Relaxed structures from a DFT study of S on C's site in SiC (P63mc)

They can include metastable forms and reference structures, such as a clean host or a free molecule. Learned potentials proposed many of the starting structures, and made any amorphous part.

A periodic cell (C91SSi92), relaxed in r2SCAN:
184
Lattice="1.5389 7.9964 10.0772 10.7724 7.9964 0 -9.2335 10.6619 0" pbc="T T T"
Si 3.076 5.338 0.001
Si -4.617 7.995 0.001
Si -1.545 7.991 0.008
Si 1.539 7.994 0.006
Si 4.614 7.999 0.004
Si -3.08 10.657 0.003
Si -0.006 10.661 0.004
Si 3.076 10.661 0.002
Si 1.534 13.328 0.001
C 1.552 2.675 1.86
C 0.003 5.332 1.878
C 3.08 5.333 1.891
C -4.619 7.993 1.888
C -1.544 7.991 1.893
C 1.54 7.995 1.892
C 4.618 8.002 1.891
C 7.694 7.991 1.877
C -6.161 10.662 1.892
C -3.081 10.658 1.891
C -0.001 10.66 1.89
C 3.078 10.663 1.888
C 6.154 10.664 1.877
C 9.217 10.669 1.85
C -4.618 13.328 1.883
C -1.542 13.328 1.878
C 1.537 13.325 1.886
C 4.61 13.329 1.874
C 7.69 13.325 1.88
C -3.078 15.993 1.884
C 0.002 15.989 1.887
C 3.076 15.991 1.886
C 1.537 18.64 1.859
Si 10.77 9.774 2.28
Si -1.538 4.453 2.511
Si 1.542 4.454 2.509
Si -3.083 7.101 2.535
Si -0.001 7.108 2.52
Si 3.083 7.113 2.52
Si 6.154 7.106 2.517
Si -4.617 9.768 2.519
Si -1.541 9.769 2.519
Si 1.54 9.774 2.52
Si 4.619 9.779 2.534
Si 7.684 9.765 2.51
Si -6.145 12.439 2.508
Si -3.076 12.438 2.511
Si -0.005 12.439 2.513
Si 3.077 12.438 2.519
Si 6.146 12.441 2.515
Si -4.612 15.105 2.515
Si -1.543 15.101 2.512
Si 1.538 15.098 2.518
Si 4.617 15.098 2.517
Si -0.01 17.76 2.507
Si 3.081 17.761 2.51
C 1.562 4.468 4.411
C 0.004 7.111 4.412
C 3.087 7.122 4.413
C 7.65 9.727 4.377
C -4.621 9.773 4.412
C -1.542 9.767 4.411
C 1.535 9.776 4.412
C 4.619 9.788 4.423
C -6.121 12.437 4.41
C -3.067 12.431 4.406
C -0.004 12.434 4.408
C 3.067 12.437 4.413
C 6.112 12.46 4.387
C 9.251 12.499 4.377
C -4.61 15.104 4.411
C -1.545 15.093 4.409
C 1.539 15.094 4.414
C 4.618 15.1 4.412
C 7.682 15.094 4.423
C -0.013 17.736 4.411
C 3.095 17.741 4.412
C -3.078 17.766 4.412
S 1.481 20.468 4.441
Si -0.004 5.339 5.038
Si -1.551 7.985 5.035
Si 1.539 8.001 5.035
Si 4.626 8.017 5.037
Si -3.077 10.654 5.034
Si -0.005 10.657 5.032
Si 3.079 10.66 5.035
Si -4.578 13.33 5.038
Si -1.536 13.319 5.033
Si 1.534 13.316 5.036
Si 4.606 13.325 5.033
Si -6.129 16.022 5.039
Si -3.076 15.995 5.037
Si -0.012 15.956 5.042
Si 3.09 15.959 5.043
Si 6.159 15.987 5.039
Si -1.549 18.658 5.04
Si 4.628 18.651 5.046
Si 6.185 10.709 5.075
Si 7.667 13.276 5.076
Si 1.539 18.423 5.119
Si 3.283 21.44 5.117
Si 8.681 10.98 5.274
C 1.541 7.996 6.922
C -3.083 10.659 6.92
C -0.007 10.663 6.92
C 3.064 10.663 6.923
C -4.608 13.328 6.925
C -1.54 13.326 6.92
C 1.535 13.328 6.924
C 4.614 13.327 6.927
C 10.77 13.325 6.923
C -6.151 15.995 6.926
C -3.076 15.992 6.925
C -0.003 15.985 6.93
C 3.075 15.986 6.93
C 6.144 16.002 6.926
C 9.235 15.998 6.921
C -4.617 18.653 6.925
C -1.539 18.659 6.927
C 4.613 18.661 6.927
C 3.1 21.332 6.948
C 6.106 10.643 6.959
C 7.684 13.38 6.961
C 1.54 18.632 6.95
C 0.026 21.306 7.001
Si -0.002 8.885 7.542
Si 3.082 8.886 7.547
Si -1.547 11.55 7.545
Si 1.533 11.551 7.544
Si 7.666 11.568 7.482
Si -7.697 16.881 7.547
Si 4.602 11.548 7.56
Si -3.073 14.217 7.556
Si -0.004 14.209 7.558
Si 3.079 14.208 7.559
Si 6.149 14.231 7.569
Si 9.226 14.226 7.561
Si -4.614 16.884 7.557
Si -1.541 16.881 7.559
Si 1.537 16.852 7.582
Si 4.614 16.88 7.559
Si 7.692 16.876 7.552
Si -3.089 19.549 7.566
Si -0.004 19.545 7.571
Si 3.082 19.543 7.565
Si 6.159 19.545 7.555
Si 1.537 22.213 7.567
Si 4.642 22.225 7.576
C 3.078 8.886 9.444
C -1.552 11.555 9.436
C 1.535 11.553 9.44
C -3.08 14.217 9.448
C -0.002 14.214 9.45
C 7.692 16.88 9.447
C 10.77 16.881 9.438
C 6.15 19.547 9.446
C -1.552 22.221 9.432
C 3.078 24.869 9.44
C 4.615 11.561 9.452
C 3.075 14.218 9.451
C 6.147 14.223 9.462
C 9.236 14.215 9.454
C -4.617 16.882 9.453
C -1.54 16.878 9.453
C 1.536 16.874 9.465
C 4.612 16.883 9.453
C -3.078 19.543 9.46
C -0.004 19.54 9.46
C 3.074 19.546 9.452
C 1.541 22.215 9.456
C 4.617 22.215 9.456
Si 1.537 7.983 10.037
Si -0.017 10.669 10.037
Si 3.087 10.672 10.04
Si -1.544 13.329 10.074
Si 1.538 13.33 10.069
Si 7.69 13.321 10.066
Si 9.231 15.988 10.067
Si -4.616 18.659 10.074
Si 7.688 18.656 10.071
Si -3.071 21.331 10.064
Si -0.016 21.331 10.059
Si 6.154 21.323 10.073
Si 1.537 23.987 10.074
Si 4.618 23.99 10.075

A periodic cell (C47SSi48, charge +2), relaxed in HSE06:
96
Lattice="0 0 10.0772 9.2335 5.3309 0 0 10.6619 0" pbc="T T T"
Si 3.085 5.338 0
Si 1.544 7.988 0
Si 4.609 7.997 0
Si 6.152 10.669 0
Si 4.627 13.328 0
Si 7.692 13.319 0
C 1.561 2.677 1.856
C 4.621 2.668 1.886
C 0 5.328 1.891
C 3.083 5.332 1.886
C 6.158 5.332 1.891
C 1.538 7.991 1.886
C 4.613 7.999 1.886
C 7.673 8.008 1.855
C 0 10.636 1.856
C 3.075 10.662 1.891
C 6.151 10.663 1.886
C 7.696 13.322 1.886
Si -0.001 1.776 2.214
Si 4.617 4.442 2.515
Si 1.545 4.454 2.503
Si 3.077 7.107 2.511
Si 6.141 7.106 2.503
Si 1.545 9.761 2.504
Si 4.614 9.773 2.514
Si 7.687 9.784 2.503
Si 3.091 12.437 2.503
Si 6.155 12.438 2.511
Si 9.232 12.436 2.515
Si 7.686 15.092 2.503
S 0.002 1.777 4.409
C 4.622 4.445 4.41
C 1.555 4.471 4.407
C 0 7.101 4.41
C 3.078 7.107 4.404
C 6.122 7.106 4.407
C 1.556 9.745 4.407
C 4.612 9.776 4.41
C 7.68 9.802 4.407
C 3.112 12.438 4.407
C 6.156 12.438 4.404
C 7.676 15.076 4.407
Si 0.001 5.338 5.048
Si 6.15 5.327 5.048
Si 3.106 5.356 5.042
Si 1.549 7.96 5.042
Si 4.582 8.007 5.042
Si 3.085 10.658 5.048
Si 6.13 10.687 5.042
Si 4.654 13.338 5.042
Si 7.687 13.291 5.042
Si 1.782 2.805 5.137
Si 7.454 8.135 5.137
Si 0.001 10.383 5.138
C 0.002 5.333 6.925
C 3.084 5.335 6.926
C 6.154 5.329 6.926
C 1.541 7.989 6.926
C 4.612 7.999 6.925
C 3.081 10.66 6.925
C 6.152 10.665 6.925
C 4.624 13.33 6.925
C 7.695 13.32 6.926
C 1.555 2.674 6.957
C 7.681 8.005 6.957
C 0.001 10.644 6.958
Si 0.002 3.572 7.562
Si 3.112 3.572 7.582
Si 1.545 6.216 7.564
Si 4.619 6.225 7.564
Si 7.68 6.21 7.562
Si 0.002 8.847 7.582
Si 3.074 8.883 7.564
Si 6.125 8.903 7.581
Si 1.557 11.541 7.562
Si 7.693 11.546 7.563
Si 4.618 11.556 7.564
Si 6.163 14.214 7.564
C 0.003 3.555 9.446
C 7.697 6.219 9.447
C 1.542 11.55 9.447
C 3.098 3.564 9.455
C 1.543 6.215 9.454
C 4.622 6.224 9.454
C 0.003 8.866 9.456
C 3.075 8.886 9.454
C 6.141 8.895 9.455
C 7.695 11.546 9.454
C 4.616 11.555 9.454
C 6.163 14.217 9.454
Si 1.559 2.676 10.035
Si 7.678 8.007 10.035
Si 0.002 10.64 10.035
Si 0.001 5.333 10.075
Si 6.155 5.33 10.075
Si 3.081 10.661 10.075

A periodic cell (C47SSi48), relaxed in HSE06:
96
Lattice="0 0 10.0772 9.2335 5.3309 0 0 10.6619 0" pbc="T T T"
Si 3.08 5.33 0.005
Si 1.539 7.98 0.003
Si 4.618 13.316 0.005
Si 7.688 13.306 0.003
C 7.673 7.996 1.849
C 1.551 2.664 1.863
C 0.001 5.322 1.884
C 3.078 5.322 1.893
C 6.152 5.312 1.883
C 1.534 7.981 1.89
C 4.611 7.986 1.884
C 3.064 10.656 1.885
C 6.146 10.651 1.884
C 4.617 13.317 1.891
C 7.69 13.312 1.89
C 9.23 15.962 1.857
Si 9.224 7.097 2.276
Si 1.537 4.444 2.513
Si 4.614 4.431 2.524
Si 3.079 7.101 2.532
Si 6.143 7.089 2.511
Si 1.54 9.752 2.512
Si 4.605 9.764 2.517
Si 7.689 9.773 2.51
Si 3.084 12.427 2.514
Si 6.151 12.419 2.533
Si 9.228 12.424 2.525
Si 7.683 15.083 2.511
C 4.621 4.433 4.417
C 1.556 4.459 4.414
C 0 7.09 4.418
C 3.083 7.105 4.419
C 6.109 7.053 4.382
S 9.173 7.121 4.445
C 1.554 9.732 4.411
C 4.576 9.786 4.393
C 7.702 9.824 4.378
C 3.107 12.432 4.414
C 6.144 12.418 4.42
C 7.679 15.059 4.411
Si 6.152 5.319 5.043
Si 3.107 5.352 5.044
Si 1.552 7.954 5.043
Si 3.076 10.651 5.045
Si 9.225 10.653 5.041
Si 4.649 13.323 5.045
Si 7.68 13.274 5.043
Si 1.747 2.776 5.124
Si 4.64 8.031 5.078
Si 0.001 10.398 5.122
Si 6.126 10.608 5.075
Si 7.155 8.296 5.267
C 4.614 2.663 6.931
C 3.075 5.324 6.931
C 6.151 5.32 6.929
C 1.53 7.975 6.929
C 9.224 10.648 6.928
C 3.075 10.652 6.93
C 7.692 13.311 6.928
C 1.559 2.666 6.953
C 4.565 7.97 6.961
C 7.71 7.97 7.001
C 0 10.623 6.951
C 6.14 10.697 6.957
Si 6.119 8.89 7.493
Si -0.001 3.545 7.563
Si 3.102 3.562 7.573
Si 1.536 6.204 7.561
Si 4.607 6.217 7.568
Si 7.691 6.202 7.561
Si 3.063 8.866 7.569
Si 1.543 11.536 7.555
Si 7.68 11.543 7.569
Si 4.614 11.556 7.572
Si 6.16 14.2 7.558
Si 9.228 14.17 7.569
C 1.53 0.883 9.445
C 7.687 6.202 9.449
C 6.131 8.887 9.436
C 0.002 3.549 9.452
C 3.089 3.555 9.457
C 1.54 6.207 9.454
C 4.617 6.209 9.46
C 3.064 8.88 9.46
C 4.603 11.546 9.463
C 7.692 11.536 9.461
C 6.156 14.199 9.453
C 9.231 14.188 9.454
Si 1.548 2.668 10.045
Si 7.663 8.001 10.027
Si 9.224 15.965 10.039
Si -0.001 5.324 10.075
Si 6.151 5.314 10.074
Si 4.612 7.995 10.071
Si 6.144 10.646 10.072
Si 3.069 10.653 10.075

A periodic cell (C47SSi48, charge +1, net moment 1 μB), relaxed in HSE06:
96
Lattice="0 0 10.0772 9.2335 5.3309 0 0 10.6619 0" pbc="T T T"
C 1.559 2.676 1.857
C 4.62 2.667 1.885
C 0.001 5.329 1.886
C 3.082 5.332 1.885
C 6.157 5.33 1.886
C 1.541 7.991 1.885
C 4.614 7.998 1.885
C 7.674 8.008 1.857
C 0.001 10.637 1.857
C 3.078 10.662 1.886
C 6.152 10.665 1.885
C 7.696 13.323 1.885
Si 9.232 7.106 2.243
Si 4.617 4.441 2.515
Si 1.543 4.453 2.506
Si 0 7.106 2.517
Si 3.078 7.106 2.518
Si 6.143 7.104 2.506
Si 1.548 9.762 2.504
Si 4.616 9.773 2.517
Si 7.689 9.786 2.504
Si 3.09 12.435 2.506
Si 6.155 12.439 2.518
Si 7.686 15.094 2.506
C 4.624 4.446 4.408
C 1.552 4.475 4.405
C 0.002 7.1 4.409
C 3.078 7.105 4.409
C 6.12 7.101 4.404
S 9.223 7.102 4.434
C 1.569 9.741 4.401
C 4.611 9.778 4.41
C 7.682 9.815 4.401
C 3.113 12.432 4.405
C 6.154 12.44 4.409
C 7.672 15.076 4.405
Si -0.001 5.338 5.046
Si 3.106 5.349 5.044
Si 6.15 5.327 5.046
Si 1.546 7.964 5.045
Si 4.589 8.009 5.047
Si 3.084 10.656 5.046
Si 6.133 10.683 5.046
Si 4.647 13.341 5.044
Si 7.693 13.295 5.047
Si 1.793 2.811 5.144
Si 7.423 8.159 5.148
Si 0.007 10.346 5.148
C -0.001 5.331 6.926
C 3.082 5.336 6.927
C 6.157 5.33 6.925
C 1.543 7.986 6.928
C 4.608 7.996 6.928
C 3.079 10.66 6.926
C 6.149 10.67 6.928
C 4.624 13.328 6.927
C 7.691 13.319 6.928
C 1.552 2.672 6.96
C 7.68 8.003 6.962
C -0.001 10.644 6.962
Si 0.003 3.563 7.558
Si 3.108 3.57 7.568
Si 1.547 6.215 7.563
Si 4.617 6.227 7.559
Si 7.688 6.214 7.562
Si 0.001 8.848 7.566
Si 3.076 8.878 7.56
Si 6.125 8.903 7.566
Si 1.549 11.546 7.557
Si 4.618 11.557 7.563
Si 7.689 11.55 7.559
Si 6.164 14.211 7.559
C 0.004 3.556 9.446
C 7.696 6.219 9.448
C 6.143 8.897 9.45
C 1.544 11.551 9.445
C 3.098 3.565 9.45
C 1.544 6.215 9.454
C 4.623 6.224 9.452
C 0.006 8.867 9.45
C 3.078 8.886 9.452
C 7.697 11.548 9.452
C 4.617 11.555 9.454
C 6.164 14.217 9.452
Si 1.558 2.676 10.035
Si 7.679 8.007 10.035
Si 0.003 10.642 10.035
Si 0.002 5.334 10.071
Si 3.086 5.337 10.075
Si 6.155 5.33 10.071
Si 1.545 7.989 10.075
Si 4.612 7.998 10.075
Si 3.082 10.661 10.071
Si 6.153 10.669 10.075
Si 4.627 13.33 10.075
Si 7.695 13.321 10.075

A periodic cell (C47SSi48, charge +2), relaxed in DD-RSH-CAM:
96
Lattice="0 0 10.0772 9.2335 5.3309 0 0 10.6619 0" pbc="T T T"
Si 3.085 5.338 0
Si 1.544 7.988 0
Si 4.609 7.997 0
Si 6.152 10.669 0
Si 4.627 13.328 0
Si 7.692 13.319 0
C 1.561 2.677 1.856
C 4.621 2.668 1.886
C 0 5.328 1.891
C 3.083 5.332 1.886
C 6.158 5.332 1.891
C 1.538 7.991 1.886
C 4.613 7.999 1.886
C 7.673 8.008 1.855
C 0 10.636 1.856
C 3.075 10.662 1.891
C 6.151 10.663 1.886
C 7.696 13.322 1.886
Si -0.001 1.776 2.214
Si 4.617 4.442 2.515
Si 1.545 4.454 2.503
Si 3.077 7.107 2.511
Si 6.141 7.106 2.503
Si 1.545 9.761 2.504
Si 4.614 9.773 2.514
Si 7.687 9.784 2.503
Si 3.091 12.437 2.503
Si 6.155 12.438 2.511
Si 9.232 12.436 2.515
Si 7.686 15.092 2.503
S 0.002 1.777 4.409
C 4.622 4.445 4.41
C 1.555 4.471 4.407
C 0 7.101 4.41
C 3.078 7.107 4.404
C 6.122 7.106 4.407
C 1.556 9.745 4.407
C 4.612 9.776 4.41
C 7.68 9.802 4.407
C 3.112 12.438 4.407
C 6.156 12.438 4.404
C 7.676 15.076 4.407
Si 0.001 5.338 5.048
Si 6.15 5.327 5.048
Si 3.106 5.356 5.042
Si 1.549 7.96 5.042
Si 4.582 8.007 5.042
Si 3.085 10.658 5.048
Si 6.13 10.687 5.042
Si 4.654 13.338 5.042
Si 7.687 13.291 5.042
Si 1.782 2.805 5.137
Si 7.454 8.135 5.137
Si 0.001 10.383 5.138
C 0.002 5.333 6.925
C 3.084 5.335 6.926
C 6.154 5.329 6.926
C 1.541 7.989 6.926
C 4.612 7.999 6.925
C 3.081 10.66 6.925
C 6.152 10.665 6.925
C 4.624 13.33 6.925
C 7.695 13.32 6.926
C 1.555 2.674 6.957
C 7.681 8.005 6.957
C 0.001 10.644 6.958
Si 0.002 3.572 7.562
Si 3.112 3.572 7.582
Si 1.545 6.216 7.564
Si 4.619 6.225 7.564
Si 7.68 6.21 7.562
Si 0.002 8.847 7.582
Si 3.074 8.883 7.564
Si 6.125 8.903 7.581
Si 1.557 11.541 7.562
Si 7.693 11.546 7.563
Si 4.618 11.556 7.564
Si 6.163 14.214 7.564
C 0.003 3.555 9.446
C 7.697 6.219 9.447
C 1.542 11.55 9.447
C 3.098 3.564 9.455
C 1.543 6.215 9.454
C 4.622 6.224 9.454
C 0.003 8.866 9.456
C 3.075 8.886 9.454
C 6.141 8.895 9.455
C 7.695 11.546 9.454
C 4.616 11.555 9.454
C 6.163 14.217 9.454
Si 1.559 2.676 10.035
Si 7.678 8.007 10.035
Si 0.002 10.64 10.035
Si 0.001 5.333 10.075
Si 6.155 5.33 10.075
Si 3.081 10.661 10.075

A periodic cell (C47SSi48), relaxed in DD-RSH-CAM:
96
Lattice="0 0 10.0772 9.2335 5.3309 0 0 10.6619 0" pbc="T T T"
Si 3.08 5.33 0.005
Si 1.538 7.98 0.002
Si 4.618 13.316 0.004
Si 7.689 13.307 0.002
C 1.552 2.664 1.862
C 0 5.322 1.884
C 3.077 5.321 1.893
C 6.151 5.313 1.883
C 1.533 7.981 1.89
C 4.61 7.986 1.885
C 7.673 7.996 1.85
C 3.065 10.656 1.885
C 6.146 10.651 1.886
C 4.617 13.317 1.89
C 7.69 13.313 1.889
C 9.231 15.961 1.856
Si 9.225 7.096 2.277
Si 1.537 4.443 2.513
Si 4.614 4.431 2.524
Si 3.077 7.101 2.532
Si 6.143 7.089 2.512
Si 1.54 9.752 2.512
Si 4.605 9.764 2.518
Si 7.689 9.773 2.511
Si 3.084 12.426 2.514
Si 6.151 12.42 2.533
Si 9.228 12.425 2.525
Si 7.683 15.084 2.511
C 4.621 4.434 4.417
C 1.554 4.458 4.414
C 3.081 7.104 4.419
C 6.109 7.054 4.384
S 9.173 7.121 4.447
C 1.555 9.731 4.41
C 4.578 9.785 4.395
C 7.701 9.825 4.379
C 3.108 12.431 4.413
C 6.144 12.421 4.421
C 9.232 12.421 4.418
C 7.679 15.06 4.41
Si 6.152 5.318 5.043
Si 3.105 5.35 5.044
Si 1.55 7.954 5.043
Si 3.076 10.651 5.045
Si 9.225 10.653 5.042
Si 4.648 13.325 5.045
Si 7.68 13.276 5.044
Si 1.749 2.775 5.124
Si 4.635 8.029 5.077
Si 0.002 10.396 5.123
Si 6.127 10.614 5.074
Si 7.165 8.291 5.263
C 4.614 2.663 6.931
C 3.074 5.324 6.931
C 6.151 5.321 6.929
C 1.531 7.975 6.929
C 9.223 10.647 6.929
C 3.076 10.651 6.93
C 7.692 13.311 6.928
C 1.558 2.665 6.953
C 4.567 7.971 6.96
C 7.709 7.971 7.002
C 0 10.624 6.951
C 6.14 10.694 6.956
Si 6.119 8.89 7.498
Si 0 3.544 7.563
Si 3.102 3.562 7.571
Si 1.536 6.203 7.561
Si 4.607 6.217 7.568
Si 7.691 6.202 7.562
Si 3.064 8.865 7.568
Si 1.544 11.536 7.554
Si 7.679 11.544 7.569
Si 4.615 11.556 7.572
Si 6.16 14.2 7.558
Si 9.229 14.171 7.567
C 1.531 0.883 9.444
C 7.687 6.202 9.45
C 6.131 8.887 9.438
C 0.002 3.549 9.452
C 3.09 3.555 9.456
C 1.539 6.207 9.454
C 4.617 6.209 9.46
C 3.064 8.88 9.46
C 4.603 11.546 9.463
C 7.692 11.536 9.461
C 6.156 14.2 9.453
C 9.231 14.188 9.452
Si 1.548 2.668 10.044
Si 7.664 8.001 10.028
Si 9.225 15.965 10.038
Si -0.001 5.324 10.075
Si 6.15 5.315 10.074
Si 4.612 7.994 10.072
Si 6.144 10.646 10.073
Si 3.07 10.653 10.074

A periodic cell (C47SSi48, charge +1, net moment 1 μB), relaxed in DD-RSH-CAM:
96
Lattice="0 0 10.0772 9.2335 5.3309 0 0 10.6619 0" pbc="T T T"
C 1.559 2.676 1.857
C 4.62 2.667 1.885
C 0.001 5.329 1.886
C 3.082 5.332 1.885
C 6.157 5.33 1.886
C 1.541 7.991 1.885
C 4.614 7.998 1.885
C 7.674 8.008 1.857
C 0.001 10.637 1.857
C 3.078 10.662 1.886
C 6.152 10.665 1.885
C 7.696 13.323 1.885
Si 9.232 7.106 2.243
Si 4.617 4.441 2.515
Si 1.543 4.453 2.506
Si 0 7.106 2.517
Si 3.078 7.106 2.518
Si 6.143 7.104 2.506
Si 1.548 9.762 2.504
Si 4.616 9.773 2.517
Si 7.689 9.786 2.504
Si 3.09 12.435 2.506
Si 6.155 12.439 2.518
Si 7.686 15.094 2.506
C 4.624 4.446 4.408
C 1.552 4.475 4.405
C 0.002 7.1 4.409
C 3.078 7.105 4.409
C 6.12 7.101 4.404
S 9.223 7.102 4.434
C 1.569 9.741 4.401
C 4.611 9.778 4.41
C 7.682 9.815 4.401
C 3.113 12.432 4.405
C 6.154 12.44 4.409
C 7.672 15.076 4.405
Si -0.001 5.338 5.046
Si 3.106 5.349 5.044
Si 6.15 5.327 5.046
Si 1.546 7.964 5.045
Si 4.589 8.009 5.047
Si 3.084 10.656 5.046
Si 6.133 10.683 5.046
Si 4.647 13.341 5.044
Si 7.693 13.295 5.047
Si 1.793 2.811 5.144
Si 7.423 8.159 5.148
Si 0.007 10.346 5.148
C -0.001 5.331 6.926
C 3.082 5.336 6.927
C 6.157 5.33 6.925
C 1.543 7.986 6.928
C 4.608 7.996 6.928
C 3.079 10.66 6.926
C 6.149 10.67 6.928
C 4.624 13.328 6.927
C 7.691 13.319 6.928
C 1.552 2.672 6.96
C 7.68 8.003 6.962
C -0.001 10.644 6.962
Si 0.003 3.563 7.558
Si 3.108 3.57 7.568
Si 1.547 6.215 7.563
Si 4.617 6.227 7.559
Si 7.688 6.214 7.562
Si 0.001 8.848 7.566
Si 3.076 8.878 7.56
Si 6.125 8.903 7.566
Si 1.549 11.546 7.557
Si 4.618 11.557 7.563
Si 7.689 11.55 7.559
Si 6.164 14.211 7.559
C 0.004 3.556 9.446
C 7.696 6.219 9.448
C 6.143 8.897 9.45
C 1.544 11.551 9.445
C 3.098 3.565 9.45
C 1.544 6.215 9.454
C 4.623 6.224 9.452
C 0.006 8.867 9.45
C 3.078 8.886 9.452
C 7.697 11.548 9.452
C 4.617 11.555 9.454
C 6.164 14.217 9.452
Si 1.558 2.676 10.035
Si 7.679 8.007 10.035
Si 0.003 10.642 10.035
Si 0.002 5.334 10.071
Si 3.086 5.337 10.075
Si 6.155 5.33 10.071
Si 1.545 7.989 10.075
Si 4.612 7.998 10.075
Si 3.082 10.661 10.071
Si 6.153 10.669 10.075
Si 4.627 13.33 10.075
Si 7.695 13.321 10.075
